Relaxed structures: Cmcm Gd3NbO7(100) on Cmcm Ta3N5(001)

1 cell of Gd3NbO7(100) on 4 of Ta3N5(001), with [001] along [100]; the film is strained by +3.1% and −2.9% in the plane and −0.1% along its normal. The learned potential PET-MAD placed the film on the substrate, for up to three pairs of terminations. DFT then relaxed up to 6 Å on each side of the interface, with the rest of the substrate held and the rest of the film rigid, and the same atoms of each slab alone.

The strained slab of Cmcm Gd3NbO7(100) alone (30 Gd, 10 Nb and 70 O atoms), relaxed in r2SCAN+rVV10:
110
Lattice="-7.7481 0 0 0 -10.2404 0 0 0 32" pbc="T T F"
Gd -5.808 -6.17 6.891
Gd -1.933 -0.018 6.89
O -7.636 -9.573 7.162
O -3.983 -9.611 7.194
O -3.761 -6.847 7.17
O -0.111 -6.809 7.204
O -5.796 -4.626 8.27
O -1.921 -1.562 8.269
Nb -7.747 -8.211 8.474
Nb -3.873 -8.217 8.473
O -1.933 -8.766 8.575
O -5.807 -7.664 8.574
O -1.932 -4.215 8.774
O -5.806 -1.972 8.771
Gd -7.738 -3.096 8.921
Gd -3.864 -3.093 8.921
O -7.564 -9.488 10.066
O -4.046 -9.485 10.082
O -3.69 -6.943 10.07
O -0.171 -6.946 10.086
Gd -5.805 -5.917 10.279
Gd -1.931 -0.272 10.278
Gd -1.932 -5.59 10.475
Gd -5.806 -0.6 10.475
O -7.394 -4.348 10.809
O -4.21 -4.35 10.81
O -3.521 -1.841 10.809
O -0.336 -1.839 10.81
Gd -7.743 -8.212 12.241
Gd -3.87 -8.216 12.239
O -5.81 -9.567 12.296
O -1.929 -9.568 12.265
O -5.802 -6.861 12.265
O -1.936 -6.862 12.297
O -1.932 -3.783 12.261
Nb -3.888 -3.091 12.304
Nb -0.014 -3.098 12.304
O -5.806 -2.406 12.261
O -7.501 -4.374 13.744
O -4.112 -4.376 13.742
O -3.627 -1.815 13.744
O -0.238 -1.812 13.742
Gd -1.932 -5.466 13.999
Gd -5.806 -0.723 13.999
Gd -5.806 -5.842 14.263
Gd -1.933 -0.347 14.263
O -7.497 -9.495 14.521
O -4.117 -9.494 14.52
O -3.624 -6.934 14.521
O -0.239 -6.934 14.518
O -1.932 -8.865 15.985
Nb -7.744 -8.215 15.987
Nb -3.87 -8.214 15.986
O -5.807 -7.564 15.986
O -5.806 -4.472 15.986
O -1.932 -4.427 15.988
Gd -7.744 -3.093 15.988
Gd -3.869 -3.095 15.986
O -5.806 -1.761 15.987
O -1.933 -1.716 15.987
O -7.501 -9.494 17.455
O -4.112 -9.496 17.453
O -3.627 -6.935 17.455
O -0.238 -6.932 17.453
Gd -5.806 -5.843 17.71
Gd -1.932 -0.346 17.71
Gd -1.933 -5.467 17.974
Gd -5.806 -0.722 17.974
O -7.497 -4.375 18.232
O -4.117 -4.374 18.231
O -3.624 -1.814 18.232
O -0.239 -1.814 18.229
O -5.806 -9.592 19.697
O -1.932 -9.547 19.698
Gd -7.744 -8.213 19.699
Gd -3.869 -8.216 19.697
O -5.806 -6.881 19.698
O -1.933 -6.836 19.698
O -1.932 -3.745 19.696
Nb -7.744 -3.095 19.698
Nb -3.87 -3.094 19.697
O -5.807 -2.444 19.697
O -7.395 -4.354 21.17
O -4.215 -4.353 21.171
O -3.524 -1.833 21.17
O -0.344 -1.835 21.172
Gd -1.932 -5.61 21.5
Gd -5.804 -0.581 21.501
Gd -5.806 -5.912 21.661
Gd -1.932 -0.277 21.663
O -7.568 -9.496 21.865
O -4.046 -9.496 21.871
O -3.696 -6.938 21.857
O -0.169 -6.938 21.861
Gd -7.74 -3.096 23.022
Gd -3.865 -3.092 23.022
O -1.929 -4.185 23.125
O -5.804 -2.002 23.129
O -1.931 -8.76 23.339
O -5.805 -7.671 23.343
Nb -7.739 -8.217 23.457
Nb -3.864 -8.209 23.456
O -5.814 -4.643 23.664
O -1.945 -1.546 23.666
O -3.779 -6.816 24.739
O -0.085 -6.83 24.747
O -7.656 -9.597 24.755
O -3.956 -9.583 24.764
Gd -5.808 -6.184 25.005
Gd -1.936 -0.003 25.007

The interface (30 Gd, 100 N, 10 Nb, 70 O and 60 Ta atoms), relaxed in r2SCAN+rVV10:
270
Lattice="-7.7481 0 0 0 -10.2404 0 0 0 57.6" pbc="T T F"
N -5.814 -8.221 6.755
N -1.94 -8.221 6.755
N -3.877 -3.101 6.755
N -0.003 -3.101 6.755
Ta -3.877 -8.779 7.021
Ta -0.003 -8.779 7.021
Ta -5.814 -3.659 7.021
Ta -1.94 -3.659 7.021
N -5.813 -5.424 7.478
N -1.939 -5.424 7.478
N -3.876 -0.303 7.478
N -0.002 -0.303 7.478
Ta -5.812 -7 8.58
Ta -1.938 -7 8.58
Ta -3.875 -1.879 8.58
Ta -0.001 -1.879 8.58
N -3.875 -7.733 8.69
N -0.001 -7.733 8.69
N -5.812 -2.613 8.69
N -1.938 -2.613 8.69
N -5.809 -5.583 10.088
N -1.935 -5.583 10.088
N -7.746 -0.463 10.088
N -3.873 -0.463 10.088
N -5.812 -8.254 10.492
N -1.938 -8.254 10.492
N -3.875 -3.133 10.492
N -0.001 -3.133 10.492
Ta -7.745 -8.86 10.69
Ta -3.872 -8.86 10.69
Ta -5.809 -3.74 10.69
Ta -1.935 -3.74 10.69
Ta -5.811 -6.489 11.902
Ta -1.937 -6.489 11.902
Ta -3.874 -1.369 11.902
Ta 0 -1.369 11.902
N -3.874 -7.083 12.042
N 0 -7.083 12.042
N -5.811 -1.963 12.042
N -1.937 -1.963 12.042
N -3.874 -9.759 12.51
N 0 -9.759 12.51
N -5.811 -4.639 12.51
N -1.937 -4.639 12.51
Ta -3.874 -8.224 13.854
Ta 0 -8.224 13.854
N -5.811 -7.547 13.854
N -1.937 -7.547 13.854
Ta -5.811 -3.104 13.854
Ta -1.937 -3.104 13.854
N -3.874 -2.426 13.854
N 0 -2.426 13.854
N -3.874 -9.759 15.197
N 0 -9.759 15.197
N -5.811 -4.639 15.197
N -1.937 -4.639 15.197
N -3.874 -7.083 15.665
N 0 -7.083 15.665
N -5.811 -1.963 15.665
N -1.937 -1.963 15.665
Ta -5.811 -6.489 15.805
Ta -1.937 -6.489 15.805
Ta -3.874 -1.369 15.805
Ta 0 -1.369 15.805
Ta -3.874 -8.872 17.038
Ta 0 -8.872 17.038
Ta -5.811 -3.752 17.038
Ta -1.937 -3.752 17.038
N -5.811 -8.278 17.178
N -1.937 -8.278 17.178
N -3.874 -3.158 17.178
N 0 -3.158 17.178
N -5.811 -5.602 17.646
N -1.937 -5.602 17.646
N -3.874 -0.482 17.646
N 0 -0.482 17.646
N -3.874 -7.814 18.989
N 0 -7.814 18.989
Ta -5.811 -7.136 18.989
Ta -1.937 -7.136 18.989
N -5.811 -2.694 18.989
N -1.937 -2.694 18.989
Ta -3.874 -2.016 18.989
Ta 0 -2.016 18.989
N -5.811 -5.602 20.333
N -1.937 -5.602 20.333
N -3.874 -0.482 20.333
N 0 -0.482 20.333
N -5.811 -8.278 20.801
N -1.937 -8.278 20.801
N -3.874 -3.158 20.801
N 0 -3.158 20.801
Ta -3.874 -8.872 20.941
Ta 0 -8.872 20.941
Ta -5.811 -3.752 20.941
Ta -1.937 -3.752 20.941
Ta -5.811 -6.489 22.174
Ta -1.937 -6.489 22.174
Ta -3.874 -1.369 22.174
Ta 0 -1.369 22.174
N -3.874 -7.083 22.314
N 0 -7.083 22.314
N -5.811 -1.963 22.314
N -1.937 -1.963 22.314
N -3.874 -9.759 22.782
N 0 -9.759 22.782
N -5.811 -4.639 22.782
N -1.937 -4.639 22.782
Ta -3.874 -8.224 24.125
Ta 0 -8.224 24.125
N -5.811 -7.547 24.125
N -1.937 -7.547 24.125
Ta -5.811 -3.104 24.125
Ta -1.937 -3.104 24.125
N -3.874 -2.426 24.125
N 0 -2.426 24.125
N -3.874 -9.759 25.469
N 0 -9.759 25.469
N -5.811 -4.639 25.469
N -1.937 -4.639 25.469
N -3.874 -7.083 25.937
N 0 -7.083 25.937
N -5.811 -1.963 25.937
N -1.937 -1.963 25.937
Ta -5.811 -6.489 26.077
Ta -1.937 -6.489 26.077
Ta -3.874 -1.369 26.077
Ta 0 -1.369 26.077
Ta -0.014 -8.88 27.301
Ta -3.86 -8.845 27.283
Ta -1.932 -3.755 27.309
Ta -5.813 -3.714 27.293
N -5.82 -8.26 27.428
N -1.934 -8.307 27.397
N -0.007 -3.16 27.512
N -3.863 -3.143 27.495
N -5.793 -5.554 27.869
N -1.936 -5.596 27.901
N -7.74 -0.506 27.894
N -3.883 -0.479 27.965
N -3.88 -7.735 29.139
N -0.002 -7.734 29.221
Ta -5.84 -7.042 29.206
Ta -1.936 -7.077 29.324
Ta -3.85 -1.948 29.332
N -5.794 -2.7 29.419
Ta -7.734 -1.959 29.373
N -1.953 -2.638 29.524
N -5.86 -5.462 30.512
N -7.668 -0.413 30.495
N -2.021 -5.751 30.686
Ta -3.867 -8.993 30.789
N -1.945 -8.648 30.802
N -3.818 -0.635 30.784
N -5.77 -8.286 30.854
Ta -7.69 -8.813 31.058
Ta -5.863 -3.754 31.228
Ta -1.956 -4.089 31.463
N -0.095 -3.085 31.463
N -3.856 -3.377 31.578
Gd -1.748 -0.938 31.876
O -7.611 -7.304 32.537
Gd -5.471 -6.594 32.465
O -3.919 -8.494 32.663
O -0.313 -9.745 32.911
O -5.981 -4.469 33.201
O -1.803 -4.384 33.384
O -2.032 -1.767 33.904
O -3.851 -6.144 34.03
Gd -3.952 -3.265 34.022
Gd -7.709 -3.107 34.106
Nb -7.742 -8.274 34.229
O -5.765 -2.011 34.225
O -5.827 -7.866 34.45
Nb -3.77 -8.081 34.541
O -1.948 -8.538 34.607
O -0.231 -6.727 35.299
O -4.096 -9.625 35.626
O -7.559 -9.535 35.731
Gd -1.945 -0.405 35.74
Gd -5.813 -5.94 35.831
Gd -2.081 -5.636 35.928
Gd -5.838 -0.797 36.04
O -3.808 -7.087 36.234
O -7.455 -4.353 36.171
O -4.192 -4.364 36.163
O -0.303 -1.882 36.335
O -3.571 -1.859 36.429
O -1.722 -6.839 37.695
O -1.97 -3.913 37.701
O -5.799 -9.694 37.841
O -1.998 -9.649 37.813
O -5.99 -6.939 37.771
Nb -3.938 -3.179 37.759
Nb -0.083 -3.238 37.754
O -5.844 -2.563 37.764
Gd -0.031 -8.362 37.884
Gd -3.937 -8.419 37.954
O -7.529 -4.516 39.246
O -4.141 -4.518 39.244
O -3.655 -1.956 39.246
O -0.266 -1.954 39.244
Gd -1.961 -5.607 39.501
Gd -5.834 -0.864 39.501
Gd -5.835 -5.983 39.765
Gd -1.96 -0.488 39.765
O -7.526 -9.636 40.023
O -4.141 -9.636 40.02
O -3.651 -7.075 40.023
O -0.271 -7.076 40.022
O -1.961 -9.006 41.488
Nb -3.898 -8.355 41.489
Nb -0.024 -8.356 41.488
O -5.835 -7.705 41.487
O -5.835 -4.614 41.489
O -1.96 -4.569 41.489
Gd -3.898 -3.237 41.49
Gd -0.023 -3.235 41.488
O -5.835 -1.903 41.489
O -1.961 -1.858 41.488
O -7.529 -9.636 42.957
O -4.141 -9.638 42.955
O -3.655 -7.077 42.957
O -0.266 -7.074 42.955
Gd -5.834 -5.984 43.212
Gd -1.961 -0.487 43.212
Gd -1.96 -5.608 43.476
Gd -5.835 -0.863 43.476
O -7.526 -4.516 43.733
O -4.141 -4.516 43.731
O -3.651 -1.955 43.733
O -0.271 -1.956 43.733
O -5.835 -9.734 45.2
O -1.96 -9.69 45.2
Gd -3.898 -8.357 45.201
Gd -0.023 -8.355 45.199
O -5.835 -7.023 45.2
O -1.961 -6.978 45.199
O -1.961 -3.886 45.199
Nb -3.898 -3.235 45.2
Nb -0.024 -3.236 45.199
O -5.835 -2.585 45.198
O -4.252 -4.549 46.623
O -0.414 -1.952 46.604
O -7.491 -4.51 46.671
O -3.583 -2.005 46.722
Gd -2.082 -5.57 46.92
Gd -5.658 -0.803 46.99
O -3.986 -9.568 47.163
Gd -5.832 -5.987 47.156
Gd -1.997 -0.478 47.203
O -3.714 -7.032 47.406
O -0.319 -7 47.447
O -7.507 -9.699 47.523
Gd -0.153 -3.138 48.536
O -5.924 -2.251 48.523
Nb -0.145 -8.307 48.739
O -5.87 -7.755 48.695
O -2.014 -4.345 48.657
Nb -3.911 -8.38 48.849
O -1.968 -8.912 48.898
Gd -4.117 -3.443 48.892
O -5.896 -4.952 49.24
O -1.545 -1.489 49.176
O -4.37 -9.996 49.731
O -3.895 -7.287 50.404
O -7.653 -7.804 50.542
Gd -5.866 -6.557 50.549
Gd -2.836 -0.873 50.687
O -3.742 -2.63 50.832

The strained slab of Cmcm Gd3NbO7(100) alone (30 Gd, 10 Nb and 70 O atoms), relaxed in r2SCAN+rVV10:
110
Lattice="-7.7481 0 0 0 -10.2404 0 0 0 32" pbc="T T F"
O -7.673 -3.993 6.47
Gd -1.815 -9.991 6.778
Gd -6.797 -5.784 6.795
O -3.719 -8.908 6.88
O -0.009 -8.82 6.899
O -1.649 -1.369 8.089
O -0.503 -6.417 8.255
O -5.588 -4.859 8.277
Gd -0.062 -3.051 8.424
O -5.817 -7.778 8.558
Nb -3.962 -8.352 8.66
Nb -0.025 -8.253 8.742
O -5.776 -1.985 8.69
O -1.926 -8.91 8.758
Gd -4.026 -3.36 8.907
O -1.969 -4.001 9.003
O -3.52 -6.748 9.439
O -7.496 -9.696 9.982
O -4.095 -9.55 10.095
Gd -5.786 -6.016 10.253
Gd -1.888 -0.509 10.26
Gd -1.664 -5.676 10.351
O -7.726 -7.228 10.497
Gd -5.821 -0.892 10.553
O -7.355 -4.486 10.774
O -3.586 -1.956 10.806
O -4.234 -4.506 10.878
O -0.259 -1.92 10.892
O -2.068 -6.942 12.213
O -5.789 -9.733 12.316
O -1.864 -9.719 12.274
O -5.613 -7.02 12.288
O -1.872 -3.921 12.257
Nb -7.627 -3.25 12.266
Nb -3.731 -3.291 12.302
O -5.755 -2.579 12.297
Gd -7.672 -8.396 12.372
Gd -3.818 -8.398 12.49
O -4.066 -4.552 13.752
O -7.454 -4.549 13.754
O -3.58 -1.99 13.754
O -0.192 -1.988 13.752
Gd -1.886 -5.641 14.009
Gd -5.76 -0.897 14.01
Gd -5.76 -6.017 14.274
Gd -1.886 -0.522 14.274
O -7.452 -9.67 14.531
O -4.066 -9.67 14.528
O -3.576 -7.109 14.531
O -0.196 -7.11 14.53
O -1.886 -9.04 15.997
Nb -7.697 -8.39 15.996
Nb -3.823 -8.389 15.997
O -5.76 -7.739 15.996
O -5.76 -4.648 15.997
O -1.886 -4.603 15.997
Gd -7.696 -3.268 15.997
Gd -3.823 -3.27 15.999
O -5.76 -1.936 15.998
O -1.886 -1.891 15.997
O -7.454 -9.669 17.465
O -4.066 -9.672 17.463
O -3.58 -7.11 17.465
O -0.192 -7.108 17.463
Gd -5.76 -6.018 17.721
Gd -1.886 -0.521 17.72
Gd -1.886 -5.642 17.985
Gd -5.76 -0.897 17.985
O -7.452 -4.55 18.242
O -4.066 -4.55 18.239
O -3.576 -1.989 18.242
O -0.196 -1.989 18.241
O -5.76 -9.768 19.708
O -1.886 -9.723 19.708
Gd -7.696 -8.388 19.707
Gd -3.823 -8.391 19.71
O -5.76 -7.056 19.709
O -1.886 -7.011 19.707
O -1.886 -3.919 19.707
Nb -7.697 -3.269 19.707
Nb -3.823 -3.269 19.708
O -5.76 -2.618 19.707
O -4.177 -4.582 21.132
O -0.34 -1.986 21.112
O -7.416 -4.544 21.179
O -3.508 -2.038 21.23
Gd -2.007 -5.604 21.429
Gd -5.584 -0.837 21.499
O -3.911 -9.602 21.671
Gd -5.757 -6.02 21.665
Gd -1.922 -0.512 21.712
O -3.639 -7.065 21.914
O -7.432 -9.732 22.032
O -0.244 -7.033 21.955
Gd -0.079 -3.172 23.044
O -5.849 -2.285 23.031
Nb -0.07 -8.341 23.247
O -5.795 -7.789 23.203
O -1.94 -4.379 23.166
O -1.894 -8.945 23.406
Nb -3.836 -8.414 23.357
Gd -4.042 -3.477 23.4
O -5.822 -4.986 23.748
O -1.47 -1.523 23.684
O -4.295 -10.029 24.24
O -3.82 -7.32 24.912
O -7.578 -7.838 25.05
Gd -5.791 -6.591 25.058
Gd -2.761 -0.907 25.195
O -3.667 -2.663 25.34

The interface (30 Gd, 100 N, 10 Nb, 70 O and 60 Ta atoms), relaxed in r2SCAN+rVV10:
270
Lattice="-7.7481 0 0 0 -10.2404 0 0 0 57.6" pbc="T T F"
N -5.814 -8.221 7.032
N -1.94 -8.221 7.032
N -3.877 -3.101 7.032
N -0.003 -3.101 7.032
Ta -3.877 -8.779 7.298
Ta -0.003 -8.779 7.298
Ta -5.814 -3.659 7.298
Ta -1.94 -3.659 7.298
N -5.813 -5.424 7.755
N -1.939 -5.424 7.755
N -3.876 -0.303 7.755
N -0.002 -0.303 7.755
Ta -5.812 -7 8.858
Ta -1.938 -7 8.858
Ta -3.875 -1.879 8.858
Ta -0.001 -1.879 8.858
N -3.875 -7.733 8.967
N -0.001 -7.733 8.967
N -5.812 -2.613 8.967
N -1.938 -2.613 8.967
N -5.809 -5.583 10.366
N -1.935 -5.583 10.366
N -7.746 -0.463 10.366
N -3.873 -0.463 10.366
N -5.812 -8.254 10.769
N -1.938 -8.254 10.769
N -3.875 -3.133 10.769
N -0.001 -3.133 10.769
Ta -7.745 -8.86 10.967
Ta -3.872 -8.86 10.967
Ta -5.809 -3.74 10.967
Ta -1.935 -3.74 10.967
Ta -5.811 -6.489 12.18
Ta -1.937 -6.489 12.18
Ta -3.874 -1.369 12.18
Ta 0 -1.369 12.18
N -3.874 -7.083 12.32
N 0 -7.083 12.32
N -5.811 -1.963 12.32
N -1.937 -1.963 12.32
N -3.874 -9.759 12.787
N 0 -9.759 12.787
N -5.811 -4.639 12.787
N -1.937 -4.639 12.787
Ta -3.874 -8.224 14.131
Ta 0 -8.224 14.131
N -5.811 -7.547 14.131
N -1.937 -7.547 14.131
Ta -5.811 -3.104 14.131
Ta -1.937 -3.104 14.131
N -3.874 -2.426 14.131
N 0 -2.426 14.131
N -3.874 -9.759 15.475
N 0 -9.759 15.475
N -5.811 -4.639 15.475
N -1.937 -4.639 15.475
N -3.874 -7.083 15.942
N 0 -7.083 15.942
N -5.811 -1.963 15.942
N -1.937 -1.963 15.942
Ta -5.811 -6.489 16.082
Ta -1.937 -6.489 16.082
Ta -3.874 -1.369 16.082
Ta 0 -1.369 16.082
Ta -3.874 -8.872 17.316
Ta 0 -8.872 17.316
Ta -5.811 -3.752 17.316
Ta -1.937 -3.752 17.316
N -5.811 -8.278 17.456
N -1.937 -8.278 17.456
N -3.874 -3.158 17.456
N 0 -3.158 17.456
N -5.811 -5.602 17.923
N -1.937 -5.602 17.923
N -3.874 -0.482 17.923
N 0 -0.482 17.923
N -3.874 -7.814 19.267
N 0 -7.814 19.267
Ta -5.811 -7.136 19.267
Ta -1.937 -7.136 19.267
N -5.811 -2.694 19.267
N -1.937 -2.694 19.267
Ta -3.874 -2.016 19.267
Ta 0 -2.016 19.267
N -5.811 -5.602 20.611
N -1.937 -5.602 20.611
N -3.874 -0.482 20.611
N 0 -0.482 20.611
N -5.811 -8.278 21.078
N -1.937 -8.278 21.078
N -3.874 -3.158 21.078
N 0 -3.158 21.078
Ta -3.874 -8.872 21.218
Ta 0 -8.872 21.218
Ta -5.811 -3.752 21.218
Ta -1.937 -3.752 21.218
Ta -5.811 -6.489 22.451
Ta -1.937 -6.489 22.451
Ta -3.874 -1.369 22.451
Ta 0 -1.369 22.451
N -3.874 -7.083 22.591
N 0 -7.083 22.591
N -5.811 -1.963 22.591
N -1.937 -1.963 22.591
N -3.874 -9.759 23.059
N 0 -9.759 23.059
N -5.811 -4.639 23.059
N -1.937 -4.639 23.059
Ta -3.874 -8.224 24.403
Ta 0 -8.224 24.403
N -5.811 -7.547 24.403
N -1.937 -7.547 24.403
Ta -5.811 -3.104 24.403
Ta -1.937 -3.104 24.403
N -3.874 -2.426 24.403
N 0 -2.426 24.403
N -3.874 -9.759 25.747
N 0 -9.759 25.747
N -5.811 -4.639 25.747
N -1.937 -4.639 25.747
N -3.874 -7.083 26.214
N 0 -7.083 26.214
N -5.811 -1.963 26.214
N -1.937 -1.963 26.214
Ta -5.811 -6.489 26.354
Ta -1.937 -6.489 26.354
Ta -3.874 -1.369 26.354
Ta 0 -1.369 26.354
Ta 0 -8.858 27.58
Ta -3.874 -8.849 27.557
Ta -5.843 -3.755 27.581
Ta -1.905 -3.755 27.581
N -3.874 -3.17 27.718
N 0 -3.152 27.704
N -5.808 -8.271 27.805
N -1.94 -8.271 27.805
N -3.874 -0.459 28.142
N -5.886 -5.62 28.181
N -1.861 -5.62 28.181
N 0 -0.457 28.161
N -5.824 -2.625 29.501
N -1.924 -2.626 29.501
Ta -3.874 -1.995 29.465
Ta 0 -1.894 29.607
N -3.874 -7.743 29.732
Ta -5.852 -7.054 29.655
Ta -1.896 -7.053 29.654
N 0 -7.803 29.764
N -3.872 -0.357 30.698
N -5.662 -5.506 30.782
N -2.086 -5.506 30.782
N 0 -0.388 30.854
N 0 -3.313 31.158
N -3.874 -3.154 31.203
Ta -5.869 -3.7 31.325
Ta -1.879 -3.7 31.325
Ta -3.873 -8.92 31.425
Ta 0 -8.979 31.624
N -5.776 -8.238 31.763
N -1.972 -8.238 31.765
Gd -3.874 -5.925 32.251
Gd -3.873 -1.411 32.68
O -5.964 -2.104 32.854
O -1.784 -2.107 32.854
O -5.361 -4.546 33.213
O -2.388 -4.548 33.212
O -3.877 -9.582 33.51
O 0 -9.472 33.685
O -7.743 -6.886 34.231
Gd -5.891 -8.109 34.261
Gd -1.849 -8.103 34.263
O -3.872 -6.947 34.263
O -0.001 -3.591 34.536
Nb -5.868 -3.129 34.469
Nb -1.882 -3.133 34.47
O -3.875 -2.574 34.639
O -5.995 -1.721 35.804
O -1.756 -1.723 35.804
Gd -7.746 -5.471 35.913
O -5.652 -4.373 35.962
O -2.096 -4.378 35.962
Gd -3.875 -0.661 35.964
Gd -0.004 -0.331 36.086
Gd -3.88 -5.775 36.202
O -5.582 -9.398 36.293
O -2.169 -9.397 36.291
O -6.039 -6.894 36.496
O -1.697 -6.895 36.498
O -0.001 -1.616 37.848
O -0.002 -8.868 37.861
Nb -5.862 -8.199 37.906
Nb -1.974 -8.183 37.905
O -3.877 -7.583 37.903
Gd -5.822 -3.08 37.946
Gd -1.927 -3.084 37.946
O -3.873 -1.672 37.879
O -3.873 -4.422 37.969
O 0.001 -4.375 37.965
O -5.567 -9.487 39.374
O -2.179 -9.49 39.372
O -6.053 -6.926 39.372
O -1.693 -6.928 39.373
Gd -3.873 -5.837 39.629
Gd -7.747 -0.34 39.629
Gd -7.747 -5.461 39.893
Gd -3.873 -0.715 39.893
O -2.183 -4.368 40.149
O -6.053 -1.807 40.148
O -5.563 -4.368 40.15
O -1.691 -1.808 40.15
O -3.873 -9.586 41.616
O -7.747 -9.541 41.617
Gd -5.81 -8.207 41.618
Gd -1.935 -8.209 41.616
O -3.873 -6.875 41.617
O -7.747 -6.83 41.616
O -7.747 -3.739 41.615
Nb -5.81 -3.088 41.617
Nb -1.936 -3.088 41.616
O -3.873 -2.438 41.616
O -5.567 -4.367 43.085
O -2.179 -4.369 43.083
O -6.053 -1.805 43.082
O -1.693 -1.808 43.084
Gd -7.747 -5.46 43.34
Gd -3.873 -0.716 43.34
Gd -3.873 -5.835 43.604
Gd -7.747 -0.34 43.604
O -5.563 -9.489 43.861
O -2.183 -9.488 43.86
O -6.053 -6.927 43.859
O -1.691 -6.928 43.861
O -7.747 -8.859 45.326
Nb -5.81 -8.209 45.328
Nb -1.936 -8.208 45.327
O -3.873 -7.558 45.327
O -3.873 -4.466 45.327
O -7.747 -4.421 45.328
Gd -5.81 -3.087 45.329
Gd -1.935 -3.089 45.327
O -3.873 -1.754 45.328
O -7.747 -1.71 45.327
O -5.525 -9.507 46.782
O -2.217 -9.505 46.785
O -6.104 -6.96 46.812
O -1.647 -6.956 46.809
Gd -3.872 -5.692 47.083
Gd -7.745 -0.495 47.067
Gd -7.747 -5.438 47.281
O -5.659 -4.388 47.449
Gd -3.872 -0.825 47.447
O -2.088 -4.388 47.453
O -6.01 -1.829 47.528
O -1.738 -1.829 47.524
Gd -5.621 -8.251 48.656
Gd -2.117 -8.245 48.657
O -3.87 -6.981 48.798
O 0.001 -3.793 48.933
O -3.872 -2.714 48.925
O -3.875 -9.58 49.067
O -7.735 -9.535 49.059
Nb -5.744 -3.206 49.068
Nb -1.997 -3.2 49.065
O -0.018 -6.814 49.288
O -6.21 -1.82 50.344
O -1.533 -1.804 50.331
O -5.71 -4.57 50.361
O -2.039 -4.551 50.373
Gd -0.005 -5.224 50.583
Gd -7.74 -0.568 50.698

The strained slab of Cmcm Gd3NbO7(100) alone (30 Gd, 10 Nb and 70 O atoms), relaxed in r2SCAN+rVV10:
110
Lattice="-7.7481 0 0 0 -10.2404 0 0 0 32" pbc="T T F"
O -2.354 -3.324 6.848
Gd -3.665 -1.315 6.933
O -5.657 -2.154 7
Gd -2.701 -5.513 7.423
O -0.932 -6.631 8.006
O -4.819 -4.765 8.032
O -1.596 -0.982 8.027
O -3.965 -9.856 8.247
O -7.635 -3.586 8.523
O -3.701 -7.129 8.607
Nb -5.66 -3.187 8.578
Nb -1.63 -2.786 8.581
Gd -1.862 -8.501 8.819
O -3.762 -2.425 8.799
O -7.538 -9.239 8.891
Gd -5.564 -8.447 8.909
O -2.237 -4.594 9.374
Gd -0.1 -5.495 10.031
O -5.944 -1.829 10.051
O -5.829 -4.356 10.346
Gd -4.073 -5.698 10.387
O -1.701 -2.111 10.411
Gd -3.811 -0.857 10.373
Gd -7.723 -0.505 10.496
O -6.105 -7.02 10.664
O -2.172 -9.59 10.844
O -1.593 -7.034 10.784
O -5.389 -9.529 10.887
O -7.732 -8.903 12.244
O -3.891 -7.527 12.228
O -0.167 -4.558 12.178
O -3.716 -4.53 12.19
Gd -5.858 -3.136 12.235
Nb -5.91 -8.223 12.283
Nb -2.035 -8.163 12.267
O -7.66 -1.753 12.331
O -3.921 -1.831 12.338
Gd -1.907 -3.1 12.469
O -5.563 -9.484 13.731
O -2.175 -9.486 13.729
O -6.049 -6.922 13.729
O -1.689 -6.925 13.731
Gd -3.869 -5.833 13.986
Gd -7.743 -0.336 13.987
Gd -7.743 -5.457 14.251
Gd -3.869 -0.712 14.251
O -5.559 -4.365 14.508
O -2.179 -4.364 14.507
O -6.05 -1.804 14.505
O -1.687 -1.804 14.508
O -3.869 -9.583 15.974
O -7.743 -9.538 15.975
Gd -5.807 -8.204 15.976
Gd -1.932 -8.206 15.974
O -3.869 -6.871 15.974
O -7.743 -6.826 15.974
O -7.743 -3.735 15.973
Nb -5.807 -3.085 15.974
Nb -1.933 -3.084 15.974
O -3.869 -2.434 15.974
O -5.563 -4.364 17.442
O -2.175 -4.366 17.441
O -6.049 -1.802 17.44
O -1.689 -1.805 17.442
Gd -7.743 -5.456 17.698
Gd -3.869 -0.713 17.697
Gd -3.869 -5.832 17.962
Gd -7.743 -0.337 17.962
O -5.559 -9.485 18.219
O -2.179 -9.485 18.218
O -6.05 -6.924 18.216
O -1.687 -6.924 18.219
O -7.743 -8.856 19.684
Nb -5.807 -8.205 19.685
Nb -1.933 -8.204 19.684
O -3.869 -7.555 19.684
O -3.869 -4.463 19.684
O -7.743 -4.418 19.686
Gd -5.807 -3.083 19.687
Gd -1.932 -3.086 19.685
O -3.869 -1.751 19.685
O -7.743 -1.706 19.685
O -5.521 -9.503 21.14
O -2.213 -9.501 21.143
O -6.101 -6.957 21.17
O -1.643 -6.953 21.167
Gd -3.868 -5.689 21.44
Gd -7.742 -0.491 21.424
Gd -7.743 -5.434 21.639
O -5.656 -4.384 21.807
O -2.085 -4.384 21.81
Gd -3.868 -0.821 21.804
O -6.006 -1.825 21.886
O -1.734 -1.825 21.881
Gd -5.617 -8.247 23.014
Gd -2.114 -8.242 23.015
O -3.866 -6.978 23.155
O -7.744 -3.789 23.291
O -3.868 -2.71 23.283
O -3.871 -9.577 23.425
O -7.731 -9.531 23.416
Nb -5.74 -3.203 23.425
Nb -1.994 -3.196 23.422
O -0.014 -6.811 23.645
O -5.706 -4.566 24.718
O -2.035 -4.547 24.731
O -6.206 -1.817 24.702
O -1.53 -1.8 24.689
Gd -0.002 -5.221 24.94
Gd -7.736 -0.565 25.055
